Relaxed surfaces of CB5N4 (Pmma)

Miller indices refer to the conventional cell with roughly a = 2.5 Å, b = 2.5 Å, c = 18.7 Å. A slab's termination, or an adsorbate's site, needn't be the most stable one. Unless it was free, the lattice is the bulk crystal's, which may come from another functional.

A (010) slab (100 B, 20 C and 80 N atoms), relaxed in PBEsol:
200
Lattice="2.5287 0 0 0 37.4127 0 0 0 25.8861" pbc="T T F"
N 1.897 24.57 6.55
N 0.632 31.549 6.55
N 1.897 20.917 6.623
N 0.632 35.202 6.623
B 0.632 20.195 6.711
B 1.897 35.924 6.711
B 0.632 23.895 6.772
B 0.632 27.529 6.807
B 1.897 28.59 6.807
B 1.897 32.224 6.772
C 0.632 18.823 7.454
C 1.897 37.296 7.454
B 1.897 21.911 7.76
N 0.632 22.802 7.8
B 1.897 25.53 7.755
N 0.632 26.427 7.777
N 1.897 29.692 7.777
B 0.632 30.589 7.755
N 1.897 33.317 7.8
B 0.632 34.209 7.76
C 0.632 0.447 7.878
N 0.632 4.176 7.883
N 0.632 7.791 7.884
N 1.897 10.915 7.884
N 1.897 14.531 7.883
C 1.897 18.259 7.878
B 1.897 3.508 8.106
B 1.897 7.136 8.116
B 0.632 11.57 8.116
B 0.632 15.198 8.106
B 0.632 1.499 9.065
N 1.897 2.379 9.101
B 0.632 5.137 9.103
N 1.897 6.018 9.135
B 0.632 8.688 9.106
B 1.897 10.018 9.106
N 0.632 12.689 9.135
B 1.897 13.569 9.103
N 0.632 16.327 9.101
B 1.897 17.208 9.065
N 1.897 21.032 9.127
B 0.632 23.75 9.106
N 1.897 24.662 9.089
B 0.632 27.388 9.067
B 1.897 28.731 9.067
N 0.632 31.457 9.089
B 1.897 32.369 9.106
N 0.632 35.087 9.127
B 0.632 20.219 9.292
B 1.897 35.9 9.292
B 1.897 25.588 10.348
N 0.632 26.513 10.338
N 1.897 29.606 10.338
B 0.632 30.531 10.348
C 0.632 0.407 10.39
B 1.897 3.308 10.419
N 0.632 4.216 10.418
N 0.632 7.84 10.444
N 1.897 10.867 10.444
N 1.897 14.49 10.418
B 0.632 15.398 10.419
C 1.897 18.3 10.39
C 0.632 19.11 10.387
B 1.897 21.969 10.416
N 0.632 22.868 10.38
N 1.897 33.252 10.38
B 0.632 34.151 10.416
C 1.897 37.009 10.387
B 1.897 6.924 10.452
B 0.632 11.782 10.452
N 1.897 24.7 11.632
B 0.632 27.406 11.614
B 1.897 28.713 11.614
N 0.632 31.419 11.632
B 0.632 1.484 11.655
N 1.897 2.382 11.662
B 0.632 5.103 11.693
N 1.897 6.013 11.706
B 0.632 8.702 11.722
B 1.897 10.004 11.722
N 0.632 12.693 11.706
B 1.897 13.603 11.693
N 0.632 16.325 11.662
B 1.897 17.222 11.655
B 0.632 20.175 11.701
N 1.897 21.079 11.684
B 0.632 23.792 11.65
B 1.897 32.328 11.65
N 0.632 35.04 11.684
B 1.897 35.944 11.701
C 0.632 0.404 12.935
B 1.897 3.282 12.943
B 0.632 15.424 12.943
C 1.897 18.303 12.935
B 1.897 21.988 12.943
N 0.632 22.9 12.928
B 1.897 25.614 12.899
N 0.632 26.529 12.89
N 1.897 29.59 12.89
B 0.632 30.505 12.899
N 1.897 33.219 12.928
B 0.632 34.131 12.943
N 0.632 4.194 12.958
B 1.897 6.907 12.987
N 0.632 7.822 12.996
N 1.897 10.884 12.996
B 0.632 11.799 12.987
N 1.897 14.512 12.958
C 0.632 19.11 12.952
C 1.897 37.009 12.952
B 0.632 1.469 14.185
N 1.897 2.372 14.202
B 0.632 5.085 14.236
B 1.897 13.621 14.236
N 0.632 16.334 14.202
B 1.897 17.238 14.185
B 0.632 20.191 14.231
N 1.897 21.088 14.224
B 0.632 23.81 14.193
N 1.897 24.719 14.18
B 0.632 27.408 14.164
B 1.897 28.711 14.164
N 0.632 31.4 14.18
B 1.897 32.309 14.193
N 0.632 35.031 14.224
B 1.897 35.929 14.231
N 1.897 5.994 14.254
B 0.632 8.7 14.272
B 1.897 10.006 14.272
N 0.632 12.713 14.254
B 1.897 25.63 15.434
N 0.632 26.546 15.442
N 1.897 29.573 15.442
B 0.632 30.489 15.434
C 0.632 0.404 15.499
B 1.897 3.262 15.47
N 0.632 4.161 15.506
B 1.897 6.881 15.538
N 0.632 7.807 15.548
N 1.897 10.9 15.548
B 0.632 11.825 15.538
N 1.897 14.545 15.506
B 0.632 15.444 15.47
C 1.897 18.303 15.499
C 0.632 19.113 15.496
B 1.897 22.014 15.467
N 0.632 22.923 15.468
N 1.897 33.197 15.468
B 0.632 34.105 15.467
C 1.897 37.006 15.496
B 0.632 1.513 16.594
B 1.897 17.194 16.594
N 1.897 2.326 16.759
B 0.632 5.044 16.78
N 1.897 5.956 16.797
B 0.632 8.682 16.819
B 1.897 10.024 16.819
N 0.632 12.751 16.797
B 1.897 13.662 16.78
N 0.632 16.381 16.759
B 0.632 20.205 16.821
N 1.897 21.086 16.785
B 0.632 23.844 16.783
N 1.897 24.724 16.751
B 0.632 27.394 16.78
B 1.897 28.725 16.78
N 0.632 31.395 16.751
B 1.897 32.275 16.783
N 0.632 35.034 16.785
B 1.897 35.914 16.821
B 1.897 22.214 17.78
B 1.897 25.842 17.77
B 0.632 30.277 17.77
B 0.632 33.905 17.78
C 0.632 19.154 18.008
N 0.632 22.882 18.003
N 0.632 26.498 18.002
N 1.897 29.621 18.002
N 1.897 33.237 18.003
C 1.897 36.965 18.008
B 1.897 3.204 18.126
N 0.632 4.095 18.086
B 1.897 6.823 18.131
N 0.632 7.721 18.109
N 1.897 10.985 18.109
B 0.632 11.883 18.131
N 1.897 14.611 18.086
B 0.632 15.502 18.126
C 0.632 0.117 18.432
C 1.897 18.59 18.432
B 0.632 5.189 19.114
B 0.632 8.822 19.08
B 1.897 9.884 19.08
B 1.897 13.518 19.114
B 0.632 1.489 19.175
B 1.897 17.217 19.175
N 1.897 2.211 19.263
N 1.897 5.863 19.336
N 0.632 12.843 19.336
N 0.632 16.496 19.263
